Relaxed point defects in HfTa5C6 (C2/m)

Each is one defect in a periodic cell, named by the atoms that it adds and removes. Nearby atoms may have rearranged, and its site needn't be the most stable one. Unless it was free, the lattice is the bulk crystal's, which may come from another functional.

Y in place of one Ta atom (C36Hf6Ta29Y), relaxed in r2SCAN:
72
Lattice="3.6699 0 -10.3605 10.0776 -4.76 -5.1735 -20.1552 0 10.347" pbc="T T T"
Ta 10.088 -4.759 -12.945
C 8.27 -4.759 -11.663
Hf 6.42 -4.755 -10.367
Hf 11.913 -4.76 -10.354
Ta 9.159 -3.176 -10.356
Ta 6.413 -1.586 -10.36
C 1.821 -0.007 -9.056
C 4.598 -4.687 -9
C 7.335 -3.156 -9.046
C 1.846 -3.15 -9.039
C 4.596 -1.6 -9.037
Ta 0.006 -3.181 -7.772
Ta 2.761 -1.58 -7.761
Ta 2.747 -4.75 -7.749
Ta 5.511 -3.161 -7.749
C 0.933 -4.759 -6.476
C -1.832 -3.159 -6.507
C 3.663 -3.154 -6.484
C 0.914 -1.604 -6.496
Hf -0.916 -4.757 -5.185
Hf 4.586 -4.757 -5.176
Ta -3.646 -3.177 -5.182
Ta 1.835 -3.173 -5.18
Ta 7.316 -3.177 -5.178
Ta -0.914 -1.588 -5.19
C 2.737 -4.759 -3.885
C 0.007 -3.154 -3.876
C 5.502 -3.159 -3.853
C -2.752 -1.601 -3.894
C 2.755 -1.604 -3.865
C -0.019 -0.003 -3.891
C -5.445 -3.225 -3.809
C -8.307 -1.608 -3.805
Ta 0.923 -4.75 -2.612
Ta -7.325 -3.19 -2.58
Ta -1.841 -3.161 -2.611
Ta 3.664 -3.181 -2.589
Ta -10.096 -1.583 -2.574
Ta -4.569 -1.573 -2.581
Ta 0.909 -1.58 -2.599
Ta -1.842 -0.026 -2.616
C -0.928 -4.687 -1.36
C -9.17 -3.16 -1.316
C -3.665 -3.156 -1.315
C 1.824 -3.15 -1.321
C -11.934 -1.602 -1.315
C -6.416 -1.603 -1.312
C -0.926 -1.6 -1.324
C -3.642 -0.002 -1.3
Hf -2.75 -4.755 0.006
Ta -5.49 -3.176 -0.005
Ta 0 -3.153 0
Ta -8.243 -1.591 -0.007
Ta -2.743 -1.586 0
Hf 0 -0.014 0
C -4.6 -4.759 1.303
C -7.315 -3.16 1.303
C -10.069 -1.603 1.298
C -4.551 -1.602 1.301
C -12.843 -0.002 1.287
Ta -6.418 -4.759 2.585
Ta -9.16 -3.19 2.566
Ta -11.916 -1.573 2.567
Ta -6.389 -1.583 2.561
Ta -14.643 -0.026 2.603
C -11.041 -3.225 3.795
C -8.178 -1.608 3.791
C -13.733 -1.601 3.88
C -16.467 -0.003 3.878
Ta -15.571 -1.588 5.177
Y -10.078 -1.588 5.174
C -18.306 -0.007 9.042

Y in place of one C atom (C35Hf6Ta30Y), relaxed in r2SCAN:
72
Lattice="3.6699 0 -10.3605 10.0776 -4.76 -5.1735 -20.1552 0 10.347" pbc="T T T"
C 8.298 -4.746 -11.642
Hf 6.431 -4.749 -10.36
Ta 9.157 -3.188 -10.342
C 1.766 -0.111 -9.186
C 4.594 -4.741 -9.075
C 1.814 -3.064 -9.142
C 4.621 -1.601 -9.08
C 7.343 -3.153 -9.043
Ta 2.751 -4.376 -7.98
Ta 8.251 -4.753 -7.773
Ta 0.007 -3.157 -7.752
Ta 5.509 -3.161 -7.78
Ta 2.779 -1.577 -7.756
Ta 0.003 -0.034 -7.76
C 6.433 -4.755 -6.498
C -1.804 -3.159 -6.479
C 3.698 -3.128 -6.481
C 0.927 -1.593 -6.471
Hf -0.91 -4.74 -5.171
Ta -3.65 -3.176 -5.189
Ta 1.866 -3.183 -5.209
Ta 7.325 -3.169 -5.243
Ta -6.407 -1.583 -5.152
Ta -0.9 -1.585 -5.161
Ta 4.573 -1.588 -5.168
Hf 4.655 -4.684 -5.107
C -2.756 -4.759 -3.886
C -5.444 -3.184 -3.913
C 5.527 -3.163 -3.858
C 0.03 -3.143 -3.859
C -2.708 -1.6 -3.877
C 2.772 -1.59 -3.861
C 0.005 0 -3.878
C 2.751 -4.723 -3.811
C -8.162 -1.613 -3.811
Ta -7.338 -3.552 -2.913
Ta -4.445 -1.567 -2.667
Ta -1.845 -3.184 -2.581
Ta 3.668 -3.177 -2.567
Ta -10.071 -1.571 -2.604
Ta 0.955 -1.568 -2.632
Ta 0.904 -4.7 -2.515
Y -7.129 -1.685 -1.469
C -0.912 -1.608 -1.353
C -0.895 -4.754 -1.291
C -6.365 -4.724 -1.311
C -3.664 -3.177 -1.328
C -9.117 -3.126 -1.312
C 1.85 -3.135 -1.31
C -11.89 -1.597 -1.309
C -9.051 -0.045 -1.275
Ta 0.043 -3.144 -0.065
Hf 0.04 -0.044 -0.078
Hf -8.207 -4.711 -0.018
Ta -13.71 -1.584 -0.012
Ta -2.764 -1.6 -0.015
Ta -5.33 -3.281 0.118
Ta -8.465 -1.56 0.483
C -4.569 -1.598 1.322
C -7.289 -3.154 1.358
C -10.206 -1.585 1.422
Ta -6.393 -4.739 2.602
Ta -9.181 -3.209 2.648
Ta -11.91 -1.582 2.584
Ta -6.375 -1.579 2.627
Ta -14.647 -0.019 2.574
C -11.004 -3.162 3.867
C -13.752 -1.602 3.867
C -8.245 -1.599 3.889
Hf -12.805 -0.023 5.148
C -14.63 -0.017 6.496
C -18.272 -0.011 9.044

Au in place of one Hf atom (AuC36Hf5Ta30), relaxed in r2SCAN:
72
Lattice="3.6699 0 -10.3605 10.0776 -4.76 -5.1735 -20.1552 0 10.347" pbc="T T T"
Hf 6.421 -4.758 -10.361
Ta 3.674 -3.133 -10.358
C 1.857 -3.162 -9.044
C 7.337 -3.166 -9.043
C 4.614 -1.665 -9.014
C 1.768 -0.027 -9.002
Ta 0.021 -3.171 -7.769
Ta 2.777 -1.582 -7.798
Ta 5.538 -3.229 -7.739
Ta -0.041 -0.005 -7.728
C -1.838 -3.157 -6.503
C 3.667 -3.161 -6.486
C 0.915 -1.604 -6.49
C -1.823 -0.005 -6.47
Au -6.394 -4.407 -5.181
Ta -3.672 -3.203 -5.169
Ta 1.838 -3.171 -5.179
Ta 7.35 -3.203 -5.189
Ta -0.917 -1.6 -5.164
Ta 4.594 -1.601 -5.196
Hf 1.838 -0.006 -5.179
C 0.009 -3.161 -3.872
C 5.514 -3.157 -3.854
C -8.213 -1.613 -3.876
C -2.74 -1.602 -3.87
C 2.762 -1.604 -3.868
C -5.505 -0.003 -3.886
C -0.015 -0.004 -3.875
C -5.416 -3.077 -3.77
Ta -7.304 -3.204 -2.609
Ta -1.862 -3.231 -2.619
Ta 3.655 -3.172 -2.588
Ta -10.049 -1.59 -2.601
Ta 0.899 -1.582 -2.561
Ta -7.304 -0.001 -2.571
Ta -1.796 -0.032 -2.562
Ta -4.531 -1.531 -2.546
C -9.157 -3.163 -1.322
C -3.661 -3.166 -1.315
C 1.819 -3.162 -1.315
C -0.939 -1.665 -1.345
C -11.911 -1.609 -1.333
C -6.411 -1.606 -1.313
C -9.134 -0.003 -1.31
C -3.62 -0.008 -1.271
Hf -2.745 -4.758 0.003
Ta -11.005 -3.16 0.002
Ta -5.472 -3.159 -0.013
Ta -13.78 -1.556 -0.02
Ta -8.238 -1.597 -0.005
Ta -2.698 -1.556 0.01
Hf -10.988 -0.002 -0.03
Hf -5.491 -0.001 0.02
C -7.321 -3.163 1.311
C -10.068 -1.606 1.302
C -4.567 -1.609 1.321
C -12.859 -0.008 1.258
C -7.345 -0.002 1.299
Ta -11.95 -1.533 2.535
Ta -9.178 -3.203 2.597
Ta -6.431 -1.59 2.591
Ta -14.681 -0.035 2.55
Ta -9.174 -0.003 2.56
C -11.061 -3.08 3.762
C -13.738 -1.601 3.859
C -8.266 -1.614 3.866
C -16.464 -0.003 3.864
C -10.974 -0.003 3.875
Ta -10.076 -1.543 5.172
C -14.657 -0.005 6.46
Ta -16.437 -0.002 7.715
C -18.244 -0.027 8.988

Au in place of one Ta atom (AuC36Hf6Ta29), relaxed in r2SCAN:
72
Lattice="3.6699 0 -10.3605 10.0776 -4.76 -5.1735 -20.1552 0 10.347" pbc="T T T"
C 11.916 -4.749 -14.235
Ta 10.105 -4.748 -12.949
C 8.269 -4.75 -11.662
Ta 3.686 -3.178 -10.358
Ta 9.146 -3.189 -10.334
C 10.063 -4.755 -9.062
C 4.604 -4.67 -8.999
C 1.867 -3.151 -9.046
C 7.336 -3.151 -9.048
C 4.601 -1.595 -9.037
Ta 2.78 -4.754 -7.78
Ta 0.026 -3.183 -7.774
Ta 5.549 -3.129 -7.733
Ta 2.771 -1.577 -7.746
C 0.941 -4.755 -6.472
C 6.444 -4.757 -6.472
C -1.831 -3.157 -6.51
C 3.671 -3.15 -6.485
C 0.923 -1.595 -6.497
Hf 4.591 -4.751 -5.189
Hf -6.395 -4.75 -5.186
Hf -0.919 -4.743 -5.169
Ta 1.838 -3.17 -5.178
Ta 7.319 -3.166 -5.189
Ta -3.675 -3.139 -5.172
Ta -0.91 -1.587 -5.214
Hf -3.701 -0.025 -5.196
C 2.741 -4.756 -3.884
C 5.514 -3.159 -3.853
C 0.01 -3.15 -3.874
C -2.754 -1.593 -3.9
C 2.76 -1.594 -3.86
C -5.406 -3.232 -3.793
C -8.345 -1.591 -3.735
Ta -7.298 -3.165 -2.608
Ta 3.655 -3.187 -2.587
Ta -1.864 -3.139 -2.629
Ta -4.601 -1.563 -2.619
Ta 0.905 -1.576 -2.62
Ta -1.862 -0.06 -2.643
Ta -10.136 -1.578 -2.545
C -0.898 -4.656 -1.369
C -6.381 -4.75 -1.301
C -9.165 -3.154 -1.312
C -3.65 -3.158 -1.309
C 1.822 -3.146 -1.316
C -11.929 -1.596 -1.309
C -6.412 -1.598 -1.323
C -0.916 -1.597 -1.322
Hf -8.238 -4.751 -0.006
Ta -5.469 -3.176 -0.021
Ta -13.727 -1.579 -0.022
Ta -8.235 -1.582 -0.003
Ta -2.741 -1.585 0.008
C -4.586 -4.75 1.302
C -7.309 -3.153 1.3
C -10.056 -1.599 1.307
C -4.54 -1.597 1.293
C -12.838 -0.004 1.292
Ta -6.338 -1.574 2.539
Ta -6.422 -4.737 2.586
Ta -9.15 -3.152 2.611
Ta -11.864 -1.571 2.598
Ta -14.61 -0.061 2.628
Ta -9.158 -0.003 2.601
C -11.038 -3.261 3.738
C -8.158 -1.601 3.775
C -8.23 -4.754 3.873
C -13.706 -1.593 3.892
Au -10.331 -1.778 5.219
Ta -15.567 -1.584 5.193
Hf -12.779 -0.015 5.183

Au in place of one C atom (AuC35Hf6Ta30), relaxed in r2SCAN:
72
Lattice="3.6699 0 -10.3605 10.0776 -4.76 -5.1735 -20.1552 0 10.347" pbc="T T T"
C 8.275 -4.757 -11.653
Hf 6.427 -4.745 -10.381
Ta 9.161 -3.176 -10.36
C 4.577 -4.755 -9.069
C 1.818 -3.107 -9.101
C 4.604 -1.596 -9.056
C 1.79 -0.052 -9.12
C 7.338 -3.15 -9.045
Ta 2.658 -4.541 -7.902
Ta 8.259 -4.741 -7.775
Ta 5.483 -3.19 -7.775
Ta 2.798 -1.577 -7.774
Ta -0.003 -3.165 -7.737
Ta -0.005 -0.023 -7.735
C 0.943 -4.752 -6.46
C 6.438 -4.753 -6.492
C -1.829 -3.154 -6.493
C 3.663 -3.151 -6.49
C 0.921 -1.602 -6.485
Hf -0.923 -4.745 -5.18
Ta -3.654 -3.175 -5.212
Ta 1.851 -3.176 -5.184
Ta -0.92 -1.579 -5.154
Ta 4.556 -1.588 -5.169
Ta -6.415 -1.585 -5.141
Hf 4.676 -4.603 -5.049
C -2.767 -4.759 -3.885
C 2.733 -4.75 -3.862
C -5.475 -3.161 -3.885
C 0.023 -3.149 -3.863
C -8.226 -1.6 -3.88
C -2.664 -1.595 -3.925
C 2.754 -1.599 -3.857
C -0.001 0 -3.88
C 5.533 -3.119 -3.821
Ta -7.446 -3.381 -2.755
Ta -4.346 -1.571 -2.753
Ta -4.591 -4.746 -2.595
Ta 0.915 -4.749 -2.57
Ta -1.824 -3.186 -2.597
Ta 3.644 -3.177 -2.559
Ta -10.037 -1.57 -2.603
Ta 0.941 -1.573 -2.611
C -6.388 -4.753 -1.301
C -0.893 -4.757 -1.3
C -9.166 -3.164 -1.308
C -3.663 -3.164 -1.327
C 1.825 -3.145 -1.309
C -11.917 -1.604 -1.308
Au -6.431 -1.623 -1.326
C -0.914 -1.601 -1.335
Hf -8.222 -4.742 -0.007
Ta 0.019 -3.169 -0.035
Ta -13.745 -1.583 0.026
Ta -2.762 -1.594 0.016
Hf 0.016 -0.008 -0.032
Ta -5.379 -3.354 0.166
Ta -8.441 -1.576 0.198
C -7.315 -3.159 1.33
C -4.576 -1.601 1.32
C -10.138 -1.592 1.353
Ta -9.171 -3.187 2.603
Ta -11.885 -1.579 2.569
Ta -6.397 -1.579 2.568
C -13.754 -1.603 3.846
C -10.998 -3.154 3.86
C -8.253 -1.601 3.863
Ta -12.811 -3.159 5.11
Hf -12.812 -0.018 5.139
C -14.634 -0.055 6.521
Ta -16.501 -0.008 7.784
C -18.297 -0.007 9.052

Mn in place of one Hf atom (C36Hf5MnTa30, net moment 4.1 μB), relaxed in r2SCAN:
72
Lattice="3.6699 0 -10.3605 10.0776 -4.76 -5.1735 -20.1552 0 10.347" pbc="T T T"
C 4.587 -1.593 -9.053
C 1.843 0 -9.071
C 1.851 -3.154 -9.049
C 7.337 -3.159 -9.039
Ta 0.016 -3.171 -7.774
Ta 5.52 -3.205 -7.752
Ta 2.769 -1.564 -7.8
Ta -0.019 0 -7.75
C -1.839 -3.156 -6.501
C 3.664 -3.156 -6.496
C 0.914 -1.599 -6.498
C -1.813 0 -6.479
Ta -3.694 -3.201 -5.18
Ta 1.835 -3.162 -5.18
Ta 7.363 -3.201 -5.181
Ta -0.923 -1.6 -5.173
Ta 4.592 -1.6 -5.188
Hf -3.658 0 -5.185
Hf 1.835 0 -5.18
C -5.491 -3.167 -3.879
C 0.006 -3.156 -3.864
C 5.509 -3.156 -3.859
C -8.227 -1.606 -3.876
C -2.741 -1.602 -3.866
C 2.756 -1.599 -3.862
C -5.509 0 -3.888
C -0.018 0 -3.88
Ta -7.309 -3.196 -2.627
Ta -1.85 -3.205 -2.608
Ta 3.654 -3.171 -2.586
Ta -10.062 -1.589 -2.601
Ta -4.558 -1.555 -2.579
Ta 0.901 -1.564 -2.56
Ta -7.313 0 -2.582
Ta -1.807 0 -2.567
C -9.163 -3.161 -1.325
C -3.667 -3.159 -1.321
C 1.819 -3.154 -1.311
C -11.917 -1.604 -1.328
C -6.413 -1.604 -1.323
C -0.917 -1.593 -1.308
C -9.138 0 -1.309
C -3.64 0 -1.296
Ta -11 -3.16 0.001
Ta -5.485 -3.16 -0.014
Ta 0 -3.155 0
Ta -13.771 -1.559 -0.006
Ta -8.243 -1.598 -0.007
Ta -2.714 -1.559 -0.007
Hf -10.991 0 -0.022
Hf -5.494 0 0.009
Mn 0 0 0
C -7.322 -3.161 1.311
C -10.072 -1.604 1.309
C -4.569 -1.604 1.314
C -12.846 0 1.282
C -7.347 0 1.296
Ta -9.177 -3.196 2.613
Ta -11.927 -1.555 2.565
Ta -6.423 -1.589 2.587
Ta -14.679 0 2.554
Ta -9.172 0 2.569
C -10.995 -3.167 3.866
C -13.744 -1.602 3.852
C -8.258 -1.606 3.862
C -16.467 0 3.866
C -10.976 0 3.875
Ta -10.078 -1.605 5.174
Hf -12.827 0 5.172
C -14.672 0 6.465
Ta -16.466 0 7.737
C -18.328 0 9.057

Mn in place of one Ta atom (C36Hf6MnTa29, net moment 3.9 μB), relaxed in r2SCAN:
72
Lattice="3.6699 0 -10.3605 10.0776 -4.76 -5.1735 -20.1552 0 10.347" pbc="T T T"
C 11.893 -4.758 -14.243
Ta 10.084 -4.758 -12.95
C 8.274 -4.758 -11.654
Hf 6.433 -4.758 -10.37
Ta 6.413 -1.593 -10.352
Ta 3.659 -3.172 -10.341
C 10.064 -4.758 -9.057
C 4.546 -4.758 -9.05
C 7.339 -3.155 -9.045
C 1.849 -3.134 -9.049
C 4.593 -1.597 -9.043
Mn 2.756 -4.758 -7.769
Ta 8.249 -4.758 -7.775
Ta 0.039 -3.191 -7.781
Ta 5.474 -3.191 -7.758
Ta 2.756 -1.577 -7.769
C 0.966 -4.758 -6.489
C 6.419 -4.758 -6.486
C -1.827 -3.155 -6.494
C 3.663 -3.133 -6.489
C 0.919 -1.597 -6.495
Hf -0.922 -4.758 -5.169
Hf 4.562 -4.758 -5.196
Hf 10.073 -4.758 -5.181
Ta -3.665 -3.162 -5.179
Ta 1.851 -3.173 -5.198
Ta 7.312 -3.201 -5.202
Ta -6.419 -1.584 -5.167
Ta -0.902 -1.595 -5.187
C -2.763 -4.758 -3.883
C 2.734 -4.758 -3.88
C -5.484 -3.159 -3.869
C 0.014 -3.157 -3.867
C 5.511 -3.159 -3.864
C -8.228 -1.622 -3.874
C -2.739 -1.602 -3.871
C 2.767 -1.601 -3.864
Ta -4.572 -4.758 -2.588
Ta 0.921 -4.759 -2.589
Ta -7.322 -3.179 -2.595
Ta -1.835 -3.171 -2.588
Ta 3.677 -3.171 -2.59
Ta -10.039 -1.565 -2.608
Ta -4.604 -1.565 -2.583
Ta 0.921 -1.589 -2.588
C -6.381 -4.758 -1.294
C -0.892 -4.758 -1.297
C -9.159 -3.159 -1.321
C -3.67 -3.158 -1.314
C 1.829 -3.157 -1.31
C -11.905 -1.602 -1.32
C -6.415 -1.623 -1.315
C -0.925 -1.601 -1.314
Hf -8.232 -4.758 0.003
Hf -2.72 -4.758 0.018
Ta -10.979 -3.161 -0.012
Ta -5.472 -3.2 0.024
Ta -8.225 -1.583 -0.026
Ta -2.764 -1.556 -0.028
C -4.577 -4.758 1.307
C -7.311 -3.155 1.309
C -10.064 -1.599 1.306
C -4.566 -1.598 1.31
Ta -6.405 -4.758 2.598
Ta -9.155 -3.167 2.585
Ta -11.913 -1.585 2.587
Ta -6.4 -1.586 2.584
C -8.223 -4.758 3.879
C -11.002 -3.155 3.859
C -13.747 -1.597 3.859
C -8.249 -1.598 3.863
Ta -15.549 -1.556 5.196

Mn in place of one C atom (C35Hf6MnTa30), relaxed in r2SCAN:
72
Lattice="3.6699 0 -10.3605 10.0776 -4.76 -5.1735 -20.1552 0 10.347" pbc="T T T"
Ta 9.163 -3.174 -10.358
Ta 6.426 -1.607 -10.375
C 1.838 -3.17 -9.06
C 4.605 -1.627 -9.082
C 1.792 0 -9.09
C 7.341 -3.161 -9.042
Ta -0.012 -3.185 -7.766
Ta 5.49 -3.157 -7.762
Ta 2.706 -1.627 -7.794
Ta 0.034 0 -7.745
C -1.836 -3.162 -6.495
C 3.656 -3.193 -6.497
C 0.882 -1.624 -6.489
C -1.813 0 -6.476
Ta -3.652 -3.153 -5.202
Ta 1.844 -3.153 -5.186
Ta 7.334 -3.175 -5.195
Ta -0.914 -1.586 -5.185
Hf -3.666 0 -5.177
Ta 4.584 -1.653 -5.115
Hf 1.792 0 -5.141
C 0.014 -3.159 -3.865
C -5.473 -3.133 -3.909
C -8.24 -1.59 -3.887
C -2.737 -1.599 -3.868
C -5.512 0 -3.885
C -0.013 0 -3.88
C 5.51 -3.17 -3.848
C 2.746 -1.622 -3.828
Ta -1.817 -3.178 -2.594
Ta 3.66 -3.185 -2.563
Ta -7.372 -3.134 -2.62
Ta -10.09 -1.575 -2.592
Ta -4.587 -1.603 -2.589
Ta 0.919 -1.59 -2.582
Ta -7.325 0 -2.591
Ta -1.836 0 -2.588
C 1.823 -3.165 -1.309
C -9.196 -3.136 -1.316
C -3.639 -3.129 -1.327
C -11.913 -1.598 -1.321
C -6.422 -1.567 -1.323
C -0.923 -1.596 -1.316
C -9.134 0 -1.305
C -3.651 0 -1.312
Ta 0.001 -3.169 -0.018
Ta -8.234 -1.607 -0.012
Ta -2.743 -1.585 -0.021
Hf -16.486 0 0.011
Hf -10.973 0 -0.017
Hf -5.496 0 -0.002
Ta -5.493 -3.107 0.058
C -7.332 -3.138 1.346
C -10.063 -1.602 1.309
C -4.568 -1.59 1.325
C -12.817 0 1.269
C -7.354 0 1.298
Ta -14.569 0 2.497
Ta -9.158 -3.17 2.591
Ta -11.894 -1.582 2.579
Ta -6.418 -1.575 2.611
Ta -9.151 0 2.587
C -13.716 -1.631 3.846
Mn -16.415 0 3.842
C -11.001 -3.164 3.858
C -8.255 -1.595 3.865
C -10.98 0 3.87
Hf -12.87 0 5.141
Ta -10.077 -1.591 5.155
C -14.665 0 6.503
Ta -16.492 0 7.743
C -18.304 0 9.05
